Relaxed point defects in Be3SeS2 (Pmc21)

Each is one defect in a periodic cell, named by the atoms that it adds and removes. Nearby atoms may have rearranged, and its site needn't be the most stable one. Unless it was free, the lattice is the bulk crystal's, which may come from another functional.

N in place of one Se atom (Be96NS64Se31, charge -1), relaxed in r2SCAN:
192
Lattice="-7.0068 0 11.5517 7.0068 0 11.5517 0 18.2099 0" pbc="T T T"
Be 0 8.101 0.026
Be 0 13.991 0.05
Be 0 2.176 0.485
N 0 2.176 2.164
S 0 8.093 2.178
S 0 14.026 2.176
Be -1.344 1.355 2.719
Be 1.343 1.354 2.719
Be 0 3.756 2.749
Be 0 16.048 2.817
Be -1.727 7.076 2.906
Be 1.726 7.076 2.906
Be 0 10.074 2.911
Be -1.749 13.053 2.912
Be 1.748 13.053 2.911
Se -1.711 1.105 4.969
Se 1.71 1.106 4.969
S 0 4.132 5.003
Se 0 16.071 5.03
S -1.745 7.116 5.063
S 1.744 7.116 5.063
S 0 10.083 5.067
S -1.749 13.037 5.069
S 1.749 13.037 5.069
Be -1.737 17.217 5.715
Be 1.737 17.217 5.715
Be -0.001 2.194 5.771
Be -1.727 5.118 5.773
Be 1.727 5.118 5.773
Be -3.496 8.098 5.797
Be 0 8.097 5.793
Be 3.495 8.098 5.797
Be -1.75 11.06 5.799
Be 1.75 11.06 5.799
Be -3.497 13.998 5.821
Be 0 13.995 5.822
Be 3.497 13.998 5.821
Se -3.51 2.14 7.934
Se 3.51 2.14 7.934
S -1.744 5.164 7.945
S 1.744 5.164 7.945
Se -1.749 17.166 7.909
Se 1.748 17.166 7.909
Se 0 2.141 7.957
S -3.502 8.109 7.955
S 0 8.115 7.952
S 3.502 8.109 7.955
S -1.753 11.067 7.957
S 1.753 11.067 7.957
S -3.504 14.03 7.952
S 0 14.027 7.954
S 3.504 14.03 7.952
Be -1.758 1.05 8.65
Be 1.758 1.05 8.65
Be -3.497 16.037 8.623
Be 0 16.037 8.612
Be 3.497 16.037 8.623
Be -5.271 1.067 8.704
Be 5.271 1.067 8.704
Be -3.495 4.22 8.716
Be 0 4.221 8.717
Be 3.494 4.221 8.716
Be -5.254 7.133 8.698
Be -1.749 7.133 8.683
Be 1.749 7.133 8.683
Be 5.254 7.133 8.698
Be -3.503 10.085 8.69
Be 0 10.091 8.689
Be 3.503 10.085 8.69
Be -5.256 13.052 8.692
Be -1.753 13.054 8.693
Be 1.753 13.054 8.693
Be 5.255 13.052 8.693
Se -1.758 1.064 10.825
Se 1.757 1.064 10.826
S -3.499 4.186 10.839
S 0 4.184 10.844
S 3.498 4.186 10.839
S -5.255 7.131 10.849
S -1.75 7.139 10.842
S 1.75 7.139 10.842
S 5.255 7.131 10.849
S -3.504 10.086 10.846
S 0 10.094 10.846
S 3.503 10.086 10.846
S -5.256 13.034 10.845
S -1.756 13.04 10.848
S 1.756 13.04 10.848
S 5.256 13.034 10.845
Se -3.504 16.074 10.821
Se 0 16.067 10.816
Se 3.504 16.073 10.822
Se -5.301 1.092 10.894
Se 5.301 1.091 10.894
Be -3.515 2.188 11.525
Be 0 2.184 11.52
Be 3.514 2.188 11.525
Be -5.256 17.186 11.549
Be -1.752 17.174 11.532
Be 1.752 17.174 11.532
Be 5.255 17.186 11.549
Be -5.262 5.139 11.6
Be 5.261 5.139 11.599
Be -1.752 5.153 11.581
Be 1.752 5.153 11.581
Be -3.507 8.103 11.58
Be 0 8.112 11.577
Be 3.507 8.103 11.58
Be -5.256 11.06 11.577
Be -1.755 11.063 11.579
Be 1.755 11.064 11.579
Be 5.256 11.06 11.577
Be -3.51 13.995 11.603
Be 0 13.987 11.599
Be 3.51 13.995 11.603
Se -3.585 2.148 13.714
Se 0 2.139 13.719
Se 3.584 2.148 13.714
S -5.284 5.096 13.729
S 5.283 5.096 13.729
S -1.748 5.168 13.733
S 1.747 5.168 13.733
S -3.519 8.09 13.735
S 0 8.116 13.734
S 3.519 8.09 13.735
S -5.257 11.061 13.734
S -1.758 11.069 13.736
S 1.758 11.069 13.736
S 5.257 11.061 13.734
S -3.517 14.05 13.731
S 0 14.031 13.73
S 3.517 14.05 13.731
Se -5.298 17.239 13.715
Se -1.757 17.164 13.712
Se 1.757 17.164 13.712
Se 5.297 17.24 13.715
Be -1.801 1.061 14.422
Be 1.8 1.061 14.422
Be 0 16.038 14.406
Be -3.546 16.081 14.391
Be 3.546 16.08 14.391
Be -3.51 4.219 14.467
Be 0 4.221 14.491
Be 3.509 4.219 14.467
Be -1.755 7.136 14.465
Be 1.755 7.136 14.465
Be -3.511 10.075 14.463
Be 0 10.095 14.465
Be 3.51 10.075 14.463
Be -1.763 13.063 14.466
Be 1.762 13.063 14.466
Se -1.76 1.069 16.602
Se 1.76 1.069 16.602
S -3.499 4.183 16.611
S 0 4.183 16.626
S 3.499 4.183 16.611
S -1.752 7.134 16.625
S 1.752 7.134 16.625
S -3.507 10.083 16.619
S 0 10.092 16.622
S 3.507 10.083 16.619
S -1.756 13.041 16.622
S 1.756 13.041 16.622
Se -3.513 16.084 16.594
Se 0 16.076 16.607
Se 3.513 16.084 16.593
Be -3.533 2.182 17.272
Be 0 2.186 17.302
Be 3.532 2.183 17.272
Be -1.759 17.181 17.317
Be 1.759 17.181 17.316
Be -1.754 5.148 17.37
Be 1.753 5.148 17.37
Be 0 8.109 17.357
Be -1.756 11.062 17.351
Be 1.755 11.062 17.351
Be 0 13.989 17.377
Se 0 2.153 19.507
S -1.745 5.159 19.531
S 1.745 5.158 19.531
S 0 8.111 19.512
S -1.754 11.066 19.509
S 1.753 11.066 19.509
S 0 14.03 19.506
Se -1.755 17.169 19.502
Se 1.755 17.168 19.501
Be 0 10.088 20.243
Be 0 16.034 20.184
Be 0 4.201 20.34
S 0 10.086 22.397
Se 0 16.07 22.377
S 0 4.139 22.481
